Relaxed point defects in CdHSBr (P63mc)

Each is one defect in a periodic cell, named by the atoms that it adds and removes. Nearby atoms may have rearranged, and its site needn't be the most stable one. Unless it was free, the lattice is the bulk crystal's, which may come from another functional.

Br in place of one Cd atom (Br15Cd13H14S14, charge -1), relaxed in r2SCAN+rVV10:
56
Lattice="10.2197 -3.5402 0 8.1758 7.0804 0 0 0 11.9309" pbc="T T T"
Cd 9.968 6.147 0.018
Cd 16.461 2.549 0.157
S 10.187 3.701 0.927
S 4.099 -0.016 0.998
S 14.143 3.511 0.952
S 6.05 3.586 0.955
S 8.102 0.107 1.053
Br 10.845 0.047 1.29
S 13.087 0.195 1.443
S 10.172 -3.443 1.459
H 4.222 0.236 2.318
H 7.645 0.454 2.271
H 13.848 3.422 2.266
H 6.109 3.475 2.298
H 10.347 3.693 2.266
H 8.199 6.189 2.368
H 13.195 -0.566 2.559
Br 16.248 2.24 4.23
Br 8.158 2.307 4.204
Br 12.274 2.357 4.247
Br 6.152 -1.229 4.262
Br 4.174 2.18 4.339
Br 10.229 5.822 4.277
Br 10.228 -1.269 4.412
Cd 8.125 -2.439 5.941
Cd 14.28 1.105 5.938
Cd 10.205 1.185 5.905
Cd 8.132 4.664 5.875
Cd 6.205 1.095 6.043
Cd 12.261 4.687 5.964
Cd 1.992 1.102 6.095
S 6.125 3.489 7.044
S 10.179 3.513 7.016
S 8.219 -0.078 7.101
S 4.078 -0.037 7.063
S 12.247 -0.018 7.057
S 14.287 3.478 7.069
S 8.105 6.972 7.077
H 10.13 3.239 8.343
H 4.01 -0.104 8.407
H 8.145 -0.004 8.446
H 12.436 0.116 8.387
H 6.218 3.52 8.389
H 14.443 3.588 8.408
H 8.079 6.808 8.418
Br 6.107 1.206 10.009
Br 10.106 1.473 10.004
Br 12.22 4.954 10.037
Br 14.097 1.132 10.108
Br 8.015 -2.462 10.209
Br 1.944 1.172 10.172
Br 8.031 4.803 10.168
Cd 12.134 2.61 11.437
Cd 4.034 2.214 11.548
Cd 6.166 -1.174 11.821
Cd 8.132 2.402 11.815

Br in place of one Cd atom (Br15Cd13H14S14, charge -3), relaxed in r2SCAN+rVV10:
56
Lattice="10.2197 -3.5402 0 8.1758 7.0804 0 0 0 11.9309" pbc="T T T"
Cd 8.133 2.127 0.227
Cd 3.89 2.434 0.169
Cd 16.516 2.551 0.214
S 6.103 3.584 1.037
S 12.03 0.022 1.142
S 10.359 -3.366 1.214
S 8.211 -0.222 1.181
S 4.099 -0.002 1.208
S 10.152 3.545 1.205
S 14.254 3.484 1.166
H 7.543 0.085 2.309
H 12.632 0.437 2.272
H 8.357 6.515 2.337
H 6.081 3.608 2.384
H 4.48 -0.07 2.498
H 14.019 3.217 2.464
H 10.058 3.903 2.499
Br 10.17 -1.14 4.211
Br 16.388 2.334 4.215
Br 4.085 2.429 4.194
Br 12.244 2.439 4.246
Br 10.227 5.889 4.241
Br 6.099 -1.123 4.311
Br 8.075 2.352 4.269
Cd 14.32 1.218 5.848
Cd 2.012 1.267 5.81
Cd 8.134 4.699 5.964
Cd 12.27 4.73 5.989
Cd 8.201 -2.154 6.067
Cd 10.015 1.099 6.056
Cd 6.252 1.096 6.264
S 0.01 0.003 6.985
S 4.016 0.05 7.004
S 12.254 0.081 6.96
S 10.2 3.54 7.009
S 14.347 3.556 7.003
S 6.08 3.548 7.088
S 8.186 -0.006 7.391
H 10.271 -3.464 8.333
H 12.261 0.007 8.309
H 3.808 0.133 8.352
H 10.143 3.386 8.366
H 6.08 3.634 8.435
H 14.501 3.615 8.36
H 9.244 -0.568 8.96
Br 10.341 -1.185 9.778
Br 14.118 0.942 10.095
Br 7.978 4.992 10.14
Br 6.256 1.254 10.202
Br 10.037 2.045 10.217
Br 15.696 4.291 10.203
Br 12.243 4.681 10.247
Br 2.717 0.761 10.251
Cd 12.311 2.273 11.826
Cd 6.097 -1.072 11.853
Cd 10.07 5.808 11.907

Br in place of one Cd atom (Br15Cd13H14S14, charge -2, atomic moments summing to 0.8 μB), relaxed in r2SCAN+rVV10:
56
Lattice="10.2197 -3.5402 0 8.1758 7.0804 0 0 0 11.9309" pbc="T T T"
Cd 8.244 2.129 0.027
Cd 12.24 2.351 0.019
Cd 6.111 -1.001 0.065
Cd 16.458 2.444 0.181
Cd 3.849 2.537 0.192
S 6.125 3.498 1.016
S 10.099 3.647 1.102
S 10.238 -3.382 1.228
S 4.035 0.087 1.175
S 12 0.059 1.187
S 14.26 3.539 1.168
S 8.208 -0.118 1.257
H 7.494 0.348 2.301
H 12.604 0.424 2.333
H 8.318 6.416 2.29
H 6.098 3.486 2.365
H 9.957 3.769 2.438
H 4.23 0.033 2.509
H 14.105 3.374 2.497
Br 16.419 2.303 4.225
Br 12.218 2.365 4.222
Br 6.187 -1.156 4.31
Br 10.312 -1.181 4.264
Br 4.125 2.397 4.271
Br 10.241 5.887 4.269
Br 8.1 2.31 4.352
Cd 8.274 -2.384 5.835
Cd 14.29 1.124 5.913
Cd 2.088 1.183 5.93
Cd 10.251 1.158 5.938
Cd 12.297 4.697 5.935
Cd 8.179 4.713 6.021
Cd 6.253 1.153 6.274
S 14.356 3.491 6.936
S 4.128 -0.028 7.046
S 10.25 3.538 7.025
S 8.307 -0.102 7.142
S 0.052 -0.006 7.066
S 12.288 -0.012 7.108
S 6.129 3.561 7.144
H 14.357 3.419 8.291
H 10.217 -3.477 8.419
H 4.015 0.034 8.404
H 10.246 3.414 8.385
H 8.538 -0.231 8.475
H 12.429 0.058 8.454
H 6.145 3.627 8.493
Br 2.694 1.063 10.108
Br 6.387 1.183 10.12
Br 10.261 1.835 10.077
Br 15.573 4.347 10.137
Br 8.014 4.946 10.135
Br 9.913 -1.561 10.211
Br 14.221 1.09 10.182
Br 12.201 4.861 10.316
Cd 10.043 6.026 11.84

S in place of one Br atom (Br13Cd14H14S15, charge -1), relaxed in r2SCAN+rVV10:
56
Lattice="10.2197 -3.5402 0 8.1758 7.0804 0 0 0 11.9309" pbc="T T T"
Cd 6.135 -1.185 0.023
Cd 12.262 2.357 0.029
Cd 10.227 5.9 0.023
Cd 8.18 2.334 0.056
Cd 4.071 2.368 0.058
Cd 16.37 2.369 0.054
S 10.236 -3.519 1.139
S 4.097 -0.002 1.12
S 8.198 -0.029 1.138
S 12.234 -0.006 1.139
S 6.136 3.537 1.112
S 10.221 3.545 1.119
S 14.308 3.534 1.12
H 10.23 -3.407 2.486
H 8.275 -0.072 2.485
H 12.153 -0.052 2.487
H 4.148 -0.031 2.469
H 6.131 3.543 2.463
H 14.264 3.509 2.469
H 10.22 3.61 2.468
Br 6.069 -1.114 4.162
Br 16.375 2.309 4.182
Br 4.129 2.42 4.184
Br 8.136 2.357 4.184
Br 12.343 2.376 4.161
Br 10.211 5.804 4.157
S 10.226 -1.192 4.373
Cd 8.36 -2.282 5.762
Cd 10.208 0.971 5.761
Cd 1.878 1.281 5.773
Cd 6.081 1.169 5.923
Cd 14.308 1.232 5.925
Cd 8.218 4.673 5.919
Cd 12.258 4.721 5.887
S 3.928 0.045 6.912
S 10.266 3.371 6.91
S 14.419 3.663 6.903
S 6.128 3.543 7.024
S 8.085 0.03 7.08
S 12.334 0.052 7.094
S 8.191 6.967 7.093
H 14.472 3.709 8.249
H 3.861 0.077 8.257
H 10.282 3.31 8.256
H 7.929 0.12 8.415
H 12.493 0.162 8.427
H 6.151 3.535 8.371
H 8.216 6.771 8.425
Br 12.266 4.718 10.229
Br 8.162 -2.379 10.254
Br 2.069 1.174 10.254
Br 6.141 1.181 10.27
Br 10.212 1.203 10.26
Br 14.308 1.174 10.273
Br 8.172 4.719 10.274
Cd 10.222 -1.189 11.923

S in place of one Cd atom (Br14Cd13H14S15, charge +2), loosely relaxed in r2SCAN+rVV10:
56
Lattice="10.2197 -3.5402 0 8.1758 7.0804 0 0 0 11.9309" pbc="T T T"
S 10.206 -1.154 0.451
S 6.122 3.53 1.043
S 4.224 -0.059 1.095
S 14.222 3.412 1.094
S 10.155 3.711 1.097
S 10.191 -3.056 1.322
S 8.58 -0.167 1.325
S 11.882 -0.198 1.304
H 4.306 -0.091 2.444
H 14.174 3.323 2.443
H 6.164 3.526 2.395
H 10.125 3.897 2.437
H 10.228 -2.603 2.633
H 8.949 -0.43 2.637
H 11.475 -0.355 2.619
Br 6.19 -1.226 4.2
Br 4.061 2.32 4.186
Br 8.201 2.341 4.176
Br 12.23 2.327 4.205
Br 16.36 2.385 4.17
Br 10.227 5.953 4.206
Br 10.225 -1.148 4.269
Cd 14.291 1.093 5.812
Cd 6.212 1.184 5.821
Cd 12.274 4.706 5.832
Cd 8.117 4.778 5.821
Cd 8.067 -2.417 6.056
Cd 2.162 1.116 6.078
Cd 10.218 1.306 6.062
S 6.13 3.531 6.949
S 10.213 -3.499 6.997
S 4.225 -0.049 7.008
S 8.209 -0.013 7.013
S 12.239 -0.017 7.007
S 14.226 3.429 7.006
S 10.181 3.67 7.003
H 6.122 3.546 8.297
H 18.366 3.548 8.342
H 10.213 3.604 8.349
H 4.202 -0.063 8.356
H 8.161 0.032 8.358
H 12.314 -0.002 8.351
H 14.248 3.477 8.353
Br 12.288 4.702 10.061
Br 8.099 4.988 10.228
Br 8.063 -2.447 10.278
Br 14.098 0.982 10.259
Br 2.168 1.125 10.282
Br 6.361 1.077 10.259
Br 10.177 1.373 10.279
Cd 4.238 2.199 11.747
Cd 16.14 2.28 11.707
Cd 8.197 2.589 11.725
Cd 10.379 5.921 11.724
Cd 6.091 -1.343 11.779
Cd 12.144 2.479 11.8

S in place of one Cd atom (Br14Cd13H14S15, charge +1, atomic moments summing to 0.7 μB), loosely relaxed in r2SCAN+rVV10:
56
Lattice="10.2197 -3.5402 0 8.1758 7.0804 0 0 0 11.9309" pbc="T T T"
Cd 4.052 2.312 0.105
Cd 12.12 2.418 0.147
S 10.017 -1.275 0.408
S 6.17 3.54 1.022
S 14.297 3.47 1.048
S 4.21 -0.083 1.069
S 10.086 3.752 1.111
S 9.995 -3.161 1.238
S 8.416 -0.268 1.248
S 12.307 0.082 1.255
H 4.33 -0.214 2.409
H 14.436 3.352 2.386
H 6.343 3.631 2.36
H 10.052 4.052 2.431
H 10.08 -2.762 2.55
H 8.758 -0.492 2.564
H 12.38 0.145 2.602
Br 6.141 -1.196 4.22
Br 10.196 -1.17 4.234
Br 4.073 2.312 4.219
Br 8.165 2.345 4.214
Br 16.373 2.34 4.171
Br 12.231 2.371 4.22
Br 10.208 5.925 4.245
Cd 14.285 1.101 5.852
Cd 6.176 1.165 5.899
Cd 12.256 4.702 5.94
Cd 8.125 4.75 5.913
Cd 8.119 -2.392 5.965
Cd 2.11 1.135 6.026
Cd 10.19 1.251 5.964
S 10.207 -3.51 7.028
S 8.193 -0.022 7.047
S 12.214 -0.012 7.016
S 6.104 3.524 7.009
S 14.279 3.454 6.993
S 4.151 -0.028 7.075
S 10.175 3.588 7.051
H 14.363 3.496 8.338
H 10.201 -3.498 8.374
H 4.079 0.005 8.422
H 8.16 0.015 8.393
H 12.242 -0.006 8.363
H 10.201 3.468 8.394
H 6.012 3.555 8.353
Br 7.962 -2.518 10.076
Br 12.286 4.578 10.118
Br 14.166 0.935 10.181
Br 8.1 4.928 10.152
Br 2.166 1.096 10.284
Br 6.27 1.095 10.255
Br 10.191 1.384 10.325
Cd 16.111 2.248 11.593
Cd 6.103 -1.298 11.685
Cd 8.17 2.528 11.667
Cd 10.356 5.902 11.66

S in place of one H atom (Br14Cd14H13S15, charge +1), relaxed in r2SCAN+rVV10:
56
Lattice="10.2197 -3.5402 0 8.1758 7.0804 0 0 0 11.9309" pbc="T T T"
Cd 8.091 2.35 0.01
Cd 10.135 -1.181 0.13
Cd 4.007 2.339 0.1
S 14.235 3.513 0.916
S 3.896 -0.049 1.052
S 8.053 -0.021 1.08
S 12.189 0.049 1.092
S 18.187 3.443 1.103
S 6.075 3.569 1.052
S 10.106 3.603 1.057
H 14.148 3.45 2.259
H 3.812 -0.133 2.398
H 8.026 -0.077 2.428
H 12.18 0.093 2.44
H 6.19 3.607 2.395
H 10.065 3.78 2.394
S 8.061 6.279 2.974
Br 16.172 2.646 3.891
Br 10.277 -0.954 4.204
Br 6.291 -1.024 4.252
Br 4.1 2.384 4.26
Br 12.585 2.364 4.345
Br 8.202 2.657 4.368
Br 10.714 5.735 4.387
Cd 8.276 -2.116 5.906
Cd 2.194 1.112 5.86
Cd 6.115 1.228 5.933
Cd 10.255 1.218 5.884
Cd 14.124 1.062 6.238
Cd 12.567 4.741 6.158
Cd 8.381 4.522 6.459
S 8.225 7.034 6.77
S 14.601 3.508 7.05
S 8.203 0.15 7.108
S 6.089 3.585 7.079
S 12.132 -0.167 7.165
S 4.176 0.024 7.173
S 10.517 3.432 7.176
H 10.289 -3.452 8.116
H 5.94 3.574 8.421
H 14.73 3.702 8.382
H 12.234 -0.185 8.51
H 8.294 0.109 8.453
H 4.346 0.177 8.505
H 10.469 3.123 8.491
Br 8.101 4.669 10.036
Br 14.202 1.038 10.146
Br 12.22 4.716 10.127
Br 8.164 -2.365 10.195
Br 1.794 1.166 10.268
Br 6.015 1.163 10.255
Br 10.116 1.229 10.259
Cd 16.244 2.286 11.606
Cd 10.109 5.846 11.669
Cd 5.991 -1.167 11.901
Cd 12.142 2.395 11.874

S in place of one H atom (Br14Cd14H13S15, charge +3), relaxed in r2SCAN+rVV10:
56
Lattice="10.2197 -3.5402 0 8.1758 7.0804 0 0 0 11.9309" pbc="T T T"
Cd 6.148 -1.154 0.082
Cd 4.126 2.338 0.102
Cd 12.269 2.385 0.104
Cd 8.186 2.292 0.158
S 3.988 -0.056 1.019
S 12.217 -0.034 1.013
S 14.411 3.509 1.009
S 6.171 3.621 1.029
S 10.208 3.659 0.984
S 8.304 -0.115 1.056
S 10.204 -3.44 1.272
H 11.943 -0.13 2.332
H 14.503 3.393 2.35
H 10.266 3.792 2.324
H 8.481 -0.171 2.393
H 3.822 -0.096 2.356
H 6.142 3.901 2.355
S 10.186 -3.463 3.145
Br 10.058 6.025 4.029
Br 10.361 -1.019 4.233
Br 8.19 2.362 4.204
Br 12.244 2.526 4.205
Br 6.39 -1.381 4.345
Br 16.282 1.989 4.256
Br 3.934 2.199 4.255
Cd 6.158 1.107 5.722
Cd 14.181 1.025 5.815
Cd 10.155 1.438 5.928
Cd 12.543 4.557 6.103
Cd 7.921 4.582 6.265
Cd 2.171 1.268 6.38
Cd 8.094 -2.18 6.471
S 10.21 -3.525 6.899
S 4.181 -0.125 6.991
S 10.216 3.771 7.002
S 12.11 0.143 7.051
S 8.192 0.212 7.142
S 5.917 3.341 7.093
S 14.448 3.277 7.162
H 4.273 -0.245 8.334
H 18.362 3.524 8.253
H 10.206 3.662 8.347
H 12.245 0.331 8.381
H 5.901 3.254 8.44
H 8.157 0.336 8.486
H 14.267 3.196 8.497
Br 2.034 1.173 10.092
Br 10.203 1.447 10.115
Br 12.49 4.681 10.104
Br 8.177 4.849 10.125
Br 8.304 -2.399 10.166
Br 14.157 1.025 10.156
Br 6.181 1.172 10.332
Cd 10.284 -0.921 11.434
Cd 10.398 5.821 11.422
Cd 16.191 2.232 11.501

S in place of one H atom (Br14Cd14H13S15, charge -1), loosely relaxed in r2SCAN+rVV10:
56
Lattice="10.2197 -3.5402 0 8.1758 7.0804 0 0 0 11.9309" pbc="T T T"
Cd 6.223 -1.185 0.071
Cd 4.156 2.384 0.086
Cd 8.222 2.416 0.095
Cd 12.351 2.384 0.159
S 0.007 0 0.656
S 14.492 3.507 1.046
S 6.181 3.7 1.015
S 4.151 -0.007 1.11
S 8.262 0.027 1.116
S 12.316 -0.004 1.14
S 10.28 3.593 1.141
H 6.213 3.955 2.34
H 14.744 3.443 2.37
H 8.274 -0.052 2.462
H 4.084 -0.043 2.455
H 12.377 -0.025 2.487
H 10.232 3.686 2.485
S 17.834 3.24 2.553
Br 6.202 -1.207 4.209
Br 4.024 2.263 4.233
Br 8.055 2.432 4.197
Br 10.189 -1.005 4.307
Br 12.226 2.303 4.332
Br 10.383 5.776 4.294
Br 15.924 2.117 4.575
Cd 2.059 1.152 5.852
Cd 6.045 1.171 5.884
Cd 10.156 1.194 5.92
Cd 12.264 4.673 5.93
Cd 8.099 -2.33 5.955
Cd 8.123 4.613 5.959
Cd 14.196 1.149 6.424
S 8.139 7.043 6.9
S 8.094 0.034 7.048
S 12.146 -0.101 7.148
S 4.059 -0.032 7.08
S 10.177 3.496 7.08
S 6.11 3.437 7.193
S 14.241 3.623 7.2
H 8.169 7.039 8.249
H 8.021 0.007 8.395
H 4.121 0.11 8.42
H 9.948 3.435 8.41
H 12.26 -0.278 8.481
H 6.244 3.138 8.502
H 14.028 3.93 8.497
Br 8.079 -2.149 10.027
Br 8.318 4.521 10.05
Br 14.294 1.213 10.148
Br 2.258 1.254 10.143
Br 6.173 1.216 10.306
Br 10.319 1.191 10.284
Br 12.307 4.696 10.281
Cd 16.409 2.397 11.478
Cd 10.273 -1.137 11.814
Cd 10.294 5.913 11.831

S in place of one H atom (Br14Cd14H13S15, charge +2, atomic moments summing to 0.7 μB), relaxed in r2SCAN+rVV10:
56
Lattice="10.2197 -3.5402 0 8.1758 7.0804 0 0 0 11.9309" pbc="T T T"
Cd 6.171 -1.177 0.112
Cd 12.288 2.341 0.069
Cd 8.211 2.26 0.154
Cd 4.133 2.366 0.15
S 10.236 3.632 0.929
S 4.026 -0.045 1.02
S 14.408 3.491 1.026
S 8.318 -0.134 1.087
S 12.212 -0.053 1.074
S 6.207 3.61 1.073
S 8.272 7.032 1.084
H 10.284 3.772 2.269
H 8.503 -0.221 2.424
H 11.929 -0.159 2.394
H 3.88 -0.064 2.36
H 14.503 3.419 2.371
H 6.181 3.925 2.392
S 0.244 0.052 2.989
Br 10.098 5.806 3.908
Br 3.888 2.148 4.248
Br 8.072 2.423 4.195
Br 12.195 2.594 4.215
Br 6.333 -1.328 4.337
Br 16.123 2.072 4.29
Br 10.232 -0.809 4.372
Cd 6.118 1.113 5.806
Cd 14.143 1.053 5.835
Cd 10.11 1.442 5.929
Cd 7.855 4.569 6.097
Cd 12.522 4.558 6.136
Cd 2.117 1.36 6.279
Cd 8.112 -2.171 6.371
S 8.178 7.078 6.797
S 4.086 -0.12 6.979
S 10.154 3.778 6.979
S 12.121 0.183 7.13
S 5.895 3.358 7.124
S 8.156 0.203 7.18
S 14.456 3.329 7.204
H 8.215 6.996 8.148
H 4.146 -0.27 8.321
H 10.089 3.65 8.32
H 12.498 0.323 8.419
H 8.014 0.339 8.515
H 5.977 3.19 8.461
H 14.245 3.38 8.534
Br 2.081 1.19 10.082
Br 10.226 1.371 10.143
Br 12.496 4.708 10.116
Br 8.185 4.827 10.082
Br 8.322 -2.415 10.167
Br 14.197 1.037 10.218
Br 6.208 1.183 10.357
Cd 10.382 5.847 11.433
Cd 10.3 -1.018 11.516
Cd 16.281 2.252 11.596

H in place of one S atom (Br14Cd14H15S13, charge +1), relaxed in r2SCAN+rVV10:
56
Lattice="10.2197 -3.5402 0 8.1758 7.0804 0 0 0 11.9309" pbc="T T T"
Cd 12.263 2.378 0.217
Cd 6.109 -1.152 0.351
Cd 8.17 2.305 0.418
Cd 4.112 2.358 0.351
H 8.19 7.069 1.043
S 12.135 -0.053 1.105
S 14.449 3.47 1.105
S 10.217 3.706 1.112
S 3.903 -0.079 1.158
S 8.33 -0.143 1.181
S 6.161 3.713 1.161
H 8.226 7.023 1.792
H 11.818 -0.158 2.418
H 14.709 3.266 2.418
H 10.267 4.054 2.421
H 3.592 -0.265 2.464
H 8.644 -0.312 2.489
H 6.153 4.046 2.473
Br 6.161 -1.193 4.203
Br 4.067 2.329 4.197
Br 8.162 2.395 4.198
Br 12.266 2.361 4.179
Br 10.228 -1.174 4.272
Br 16.348 2.37 4.261
Br 10.218 5.898 4.272
Cd 6.128 1.176 5.847
Cd 14.267 1.141 5.876
Cd 10.206 1.235 5.891
Cd 12.318 4.696 5.894
Cd 8.159 -2.313 5.99
Cd 2.094 1.17 5.994
Cd 8.137 4.694 5.989
S 10.217 -3.533 7.005
S 4.141 -0.031 7.048
S 12.225 0.008 7.025
S 8.165 0.061 7.044
S 6.08 3.504 7.037
S 14.324 3.494 7.028
S 10.239 3.574 7.025
H 18.391 3.54 8.349
H 4.227 -0.009 8.393
H 8.11 0.12 8.389
H 12.35 0.06 8.365
H 6.052 3.448 8.384
H 10.245 3.441 8.366
H 14.217 3.56 8.37
Br 8.253 -2.369 10.214
Br 1.994 1.145 10.214
Br 8.148 4.834 10.207
Br 14.13 0.985 10.25
Br 10.129 1.458 10.266
Br 12.51 4.637 10.251
Br 6.137 1.16 10.555
Cd 10.228 -0.969 11.493
Cd 16.178 2.267 11.499
Cd 10.377 5.802 11.487

H in place of one Cd atom (Br14Cd13H15S14, charge -1), relaxed in r2SCAN+rVV10:
56
Lattice="10.2197 -3.5402 0 8.1758 7.0804 0 0 0 11.9309" pbc="T T T"
Cd 10.108 6.058 0.024
Cd 3.893 2.432 0.069
Cd 16.507 2.456 0.055
S 4.234 -0.041 0.993
S 6.148 3.494 0.959
S 14.257 3.472 0.979
S 10.217 3.612 0.978
S 8.257 0.037 1.202
S 12.077 -0.04 1.19
S 10.237 -3.416 1.252
H 9.592 -0.23 1.277
H 4.393 -0.216 2.322
H 12.628 0.395 2.34
H 6.258 3.427 2.302
H 10.076 3.585 2.319
H 14.168 3.62 2.316
H 8.23 6.43 2.354
H 8.166 0.535 2.458
Br 4.125 2.321 4.203
Br 16.353 2.328 4.235
Br 6.104 -1.203 4.273
Br 10.224 -1.165 4.286
Br 8.165 2.356 4.252
Br 12.279 2.372 4.275
Br 10.24 5.831 4.273
Cd 8.186 -2.379 5.922
Cd 2.072 1.155 5.885
Cd 14.313 1.152 5.921
Cd 10.24 1.14 5.975
Cd 6.137 1.157 5.955
Cd 8.166 4.735 5.984
Cd 12.269 4.678 6.064
S 6.128 3.52 7.045
S 10.187 3.493 7.045
S 0.023 0.016 7.054
S 4.083 -0.01 7.056
S 8.171 -0.02 7.05
S 12.302 -0.039 7.055
S 14.347 3.501 7.057
H 0.019 -0.007 8.404
H 8.124 0.007 8.4
H 12.399 -0.028 8.402
H 3.933 0.1 8.398
H 10.179 3.355 8.391
H 14.448 3.528 8.404
H 6.101 3.554 8.393
Br 6.244 1.088 10.122
Br 10.199 1.272 10.086
Br 12.163 4.587 10.054
Br 8.123 4.792 10.108
Br 8.119 -2.412 10.198
Br 2.277 1.072 10.173
Br 14.331 1.104 10.173
Cd 6.002 -1.368 11.506
Cd 8.232 2.372 11.663
Cd 12.223 2.181 11.824

Cd in place of one S atom (Br14Cd15H14S13, charge +2), loosely relaxed in r2SCAN+rVV10:
56
Lattice="10.2198 -3.5402 0 8.1758 7.0805 0 0 0 11.931" pbc="T T T"
Cd 8.19 2.173 0.113
Cd 6.146 -1.169 0.398
Cd 10.325 -1.765 0.507
S 12.219 -0.049 1.046
S 4.009 0.062 1.11
S 14.168 3.41 1.053
S 8.337 -0.155 1.234
H 0.073 0.012 1.204
S 6.27 3.738 1.157
S 10.038 3.81 1.231
Cd 8.263 5.56 2.307
H 3.684 -0.153 2.409
H 12.373 0.011 2.387
H 14.281 3.171 2.378
H 5.787 3.558 2.412
H 10.634 3.55 2.424
H 8.238 -0.022 2.573
Br 6.151 -1.166 4.182
Br 10.269 -1.118 4.211
Br 12.266 2.431 4.23
Br 16.514 2.421 4.168
Br 4.063 2.477 4.209
Br 8.145 2.498 4.233
Br 10.214 6.01 4.233
Cd 6.108 1.193 5.829
Cd 8.255 -2.216 5.895
Cd 10.15 1.281 5.878
Cd 14.169 1.085 6.041
Cd 2.013 1.255 5.962
Cd 12.412 4.687 6.002
Cd 8.121 4.697 6.215
S 4.065 0.01 6.941
S 14.477 3.483 6.937
S 10.209 -3.502 7.041
S 8.137 0.093 7.033
S 10.281 3.61 7.032
S 12.103 0.029 7.087
S 6.048 3.503 7.064
H 4.067 0.004 8.289
H 14.512 3.457 8.284
H 10.194 -3.397 8.386
H 12.16 0.019 8.433
H 8.152 0.102 8.38
H 10.286 3.442 8.374
H 5.974 3.47 8.41
Br 14.213 1.072 10.068
Br 12.535 4.665 10.144
Br 10.127 1.405 10.238
Br 1.976 1.208 10.252
Br 8.355 -2.316 10.413
Br 6.116 1.144 10.402
Br 8.205 4.803 10.404
Cd 10.543 5.893 11.434
Cd 16.086 2.352 11.522
Cd 12.073 2.348 11.835
Cd 4.148 2.462 11.906

Cd in place of one S atom (Br14Cd15H14S13, charge +1, atomic moments summing to 0.6 μB), loosely relaxed in r2SCAN+rVV10:
56
Lattice="10.2198 -3.5402 0 8.1758 7.0805 0 0 0 11.931" pbc="T T T"
Cd 8.207 2.184 0.021
Cd 6.153 -1.193 0.198
Cd 10.285 -1.654 0.696
S 12.206 0.027 1.02
S 6.109 3.492 1.01
S 4.011 -0.006 1.095
S 14.272 3.433 1.063
S 10.156 3.699 1.097
S 8.245 -0.099 1.231
H 0.224 0.154 1.201
Cd 8.189 5.558 2.24
H 5.861 3.486 2.339
H 3.741 -0.208 2.404
H 12.396 0.13 2.351
H 14.333 3.316 2.406
H 10.617 3.537 2.359
H 8.068 0.091 2.553
Br 6.132 -1.181 4.235
Br 10.247 -1.173 4.212
Br 4.062 2.428 4.238
Br 12.263 2.405 4.235
Br 8.117 2.494 4.248
Br 16.362 2.375 4.289
Br 10.18 5.937 4.295
Cd 10.173 1.269 5.848
Cd 8.222 -2.269 5.939
Cd 6.105 1.188 5.869
Cd 14.246 1.147 6.012
Cd 2.038 1.255 5.986
Cd 12.365 4.704 6.016
Cd 8.121 4.715 6.26
S 4.079 0.023 7.012
S 8.166 0.077 7.02
S 14.412 3.525 7.046
S 10.218 -3.481 7.087
S 12.16 0.062 7.063
S 6.059 3.495 7.115
S 10.263 3.579 7.065
H 10.162 -3.391 8.43
H 4.109 0.076 8.358
H 8.204 0.11 8.368
H 12.172 0.059 8.41
H 10.263 3.348 8.395
H 14.37 3.512 8.392
H 6.003 3.451 8.461
Br 14.275 1.175 10.082
Br 12.484 4.71 10.114
Br 2.078 1.213 10.155
Br 10.142 1.299 10.183
Br 6.141 1.094 10.277
Br 8.224 4.81 10.302
Br 8.384 -2.35 10.439
Cd 10.452 5.928 11.488
Cd 16.234 2.315 11.695
Cd 4.034 2.38 11.824
Cd 12.132 2.38 11.796
